Relaxed structures: Fm-3m Pt(111) on Fd-3m PrPt2(111)

4 cells of Pt(111) on 1 of PrPt2(111), with [01-1] along [10-1]; the film is strained by −1.3% and −1.3% in the plane and +2.0% along its normal. The learned potential PET-MAD placed the film on the substrate, for up to three pairs of terminations. DFT then relaxed up to 6 Å on each side of the interface, with the rest of the substrate held and the rest of the film rigid, and the same atoms of each slab alone.

The interface (Pr6Pt36), relaxed in r2SCAN+rVV10:
42
Lattice="5.4933 0 0 -2.7467 4.7574 0 0 0 38.4" pbc="T T F"
Pt 2.746 0.033 6.542
Pt 1.397 2.371 6.538
Pt 4.099 2.37 6.538
Pr 5.491 0.003 7.61
Pt -0.001 3.169 8.731
Pr 2.743 1.587 9.215
Pt 0 1.586 10.935
Pt -1.373 3.964 10.935
Pt 1.373 3.964 10.935
Pr 2.747 1.586 12.617
Pt 0 0 13.145
Pr -0.008 3.176 13.749
Pt 1.379 0.802 15.366
Pt 4.103 0.801 15.368
Pt 2.74 3.16 15.366
Pr -0.005 3.172 17.207
Pt 2.741 1.587 17.668
Pr 5.485 0.003 18.003
Pt 1.353 2.384 19.915
Pt 4.111 2.379 19.931
Pt -0.01 4.756 19.929
Pt 2.747 4.75 20.642
Pt 0.012 3.158 22.349
Pt 1.414 0.801 22.652
Pt 4.089 0.804 22.658
Pt 2.754 3.122 22.652
Pt -0.017 1.602 24.913
Pt 2.725 1.591 24.927
Pt -1.379 3.96 24.918
Pt 1.344 3.96 24.913
Pt 2.692 0.024 27.214
Pt 5.439 0.024 27.214
Pt 1.319 2.402 27.214
Pt 4.066 2.402 27.214
Pt 1.32 0.817 29.509
Pt 4.067 0.817 29.509
Pt -0.053 3.195 29.509
Pt 2.693 3.195 29.509
Pt -0.057 1.611 31.843
Pt 2.69 1.611 31.843
Pt -1.43 3.99 31.843
Pt 1.317 3.99 31.843

The strained slab of Fm-3m Pt(111) alone (Pt24), relaxed in r2SCAN+rVV10:
24
Lattice="5.4933 0 0 -2.7467 4.7574 0 0 0 25.6" pbc="T T F"
Pt -1.167 2.258 7.037
Pt 1.58 2.258 7.037
Pt -2.54 4.636 7.037
Pt 0.207 4.636 7.037
Pt 1.517 0.708 9.363
Pt 4.263 0.708 9.363
Pt 0.143 3.087 9.363
Pt 2.89 3.087 9.363
Pt 0.042 1.559 11.66
Pt 2.788 1.559 11.66
Pt -1.332 3.938 11.66
Pt 1.415 3.938 11.66
Pt -1.367 2.373 13.946
Pt 1.379 2.373 13.946
Pt -2.74 4.752 13.946
Pt 0.006 4.752 13.946
Pt 1.381 0.787 16.241
Pt 4.127 0.787 16.241
Pt 0.007 3.166 16.241
Pt 2.754 3.166 16.241
Pt 0.004 1.581 18.575
Pt 2.751 1.581 18.575
Pt -1.369 3.96 18.575
Pt 1.377 3.96 18.575

The interface (Pr6Pt36), relaxed in r2SCAN+rVV10:
42
Lattice="5.4933 0 0 -2.7467 4.7574 0 0 0 40.32" pbc="T T F"
Pr -0.001 0.01 6.916
Pt 2.753 0.015 8.434
Pt 1.394 2.377 8.436
Pt 4.121 2.371 8.429
Pr 0.001 0.004 10.198
Pt 0 3.171 10.706
Pr 2.744 1.589 11.271
Pt 0 1.586 12.963
Pt -1.373 3.964 12.963
Pt 1.373 3.964 12.963
Pr 2.752 1.584 14.651
Pt 0.002 0 15.178
Pr 0.004 3.171 15.827
Pt 1.387 0.786 17.384
Pt 4.131 0.788 17.385
Pt 2.761 3.165 17.384
Pr 0.017 3.165 19.293
Pt 2.767 1.577 19.563
Pt -1.348 2.358 21.769
Pt 1.414 2.361 21.775
Pt -2.709 4.742 21.76
Pt 0.036 4.754 21.769
Pt 1.391 0.785 24.125
Pt 4.147 0.785 24.127
Pt 0.021 3.167 24.095
Pt 2.769 3.172 24.125
Pt -0.03 1.615 26.429
Pt 2.716 1.613 26.417
Pt -1.403 3.99 26.432
Pt 1.341 3.989 26.429
Pt 2.656 0.061 28.717
Pt 5.403 0.061 28.717
Pt 1.283 2.44 28.717
Pt 4.03 2.44 28.717
Pt 1.284 0.854 31.012
Pt 4.03 0.854 31.012
Pt -0.089 3.233 31.012
Pt 2.657 3.233 31.012
Pt -0.093 1.649 33.347
Pt 2.654 1.649 33.347
Pt -1.466 4.027 33.347
Pt 1.281 4.027 33.347

The interface (Pr6Pt36), relaxed in r2SCAN+rVV10:
42
Lattice="5.4933 0 0 -2.7467 4.7574 0 0 0 40.32" pbc="T T F"
Pt 0.013 3.194 6.704
Pr 2.744 1.591 6.99
Pt -0.008 1.586 8.918
Pt -1.368 3.97 8.923
Pt 1.38 3.956 8.928
Pr 2.746 1.585 10.532
Pt 2.746 4.755 11.155
Pr -0.004 3.171 11.71
Pt 1.373 0.793 13.394
Pt 4.12 0.793 13.394
Pt 2.747 3.172 13.394
Pr 0.005 3.175 15.057
Pt 2.746 1.592 15.612
Pr -0.002 0.011 16.242
Pt -1.347 2.403 17.778
Pt 1.364 2.4 17.791
Pt 0.013 4.747 17.783
Pr 0.033 0.027 19.635
Pt 2.833 1.668 21.907
Pt 0.086 1.691 22.002
Pt -1.265 4.033 22.017
Pt 1.43 4.029 22.027
Pt -1.313 2.474 24.347
Pt 0.067 0.101 24.357
Pt 2.813 0.111 24.352
Pt 1.45 2.472 24.356
Pt 1.375 0.936 26.663
Pt 4.121 0.937 26.664
Pt 0.003 3.314 26.65
Pt 2.75 3.316 26.662
Pt -0.053 1.762 28.947
Pt 2.693 1.762 28.947
Pt -1.427 4.141 28.947
Pt 1.32 4.141 28.947
Pt -0.052 0.177 31.242
Pt 2.694 0.177 31.242
Pt -1.426 2.555 31.242
Pt 1.321 2.555 31.242
Pt 1.318 0.971 33.577
Pt 4.064 0.971 33.577
Pt -0.056 3.35 33.577
Pt 2.691 3.35 33.577
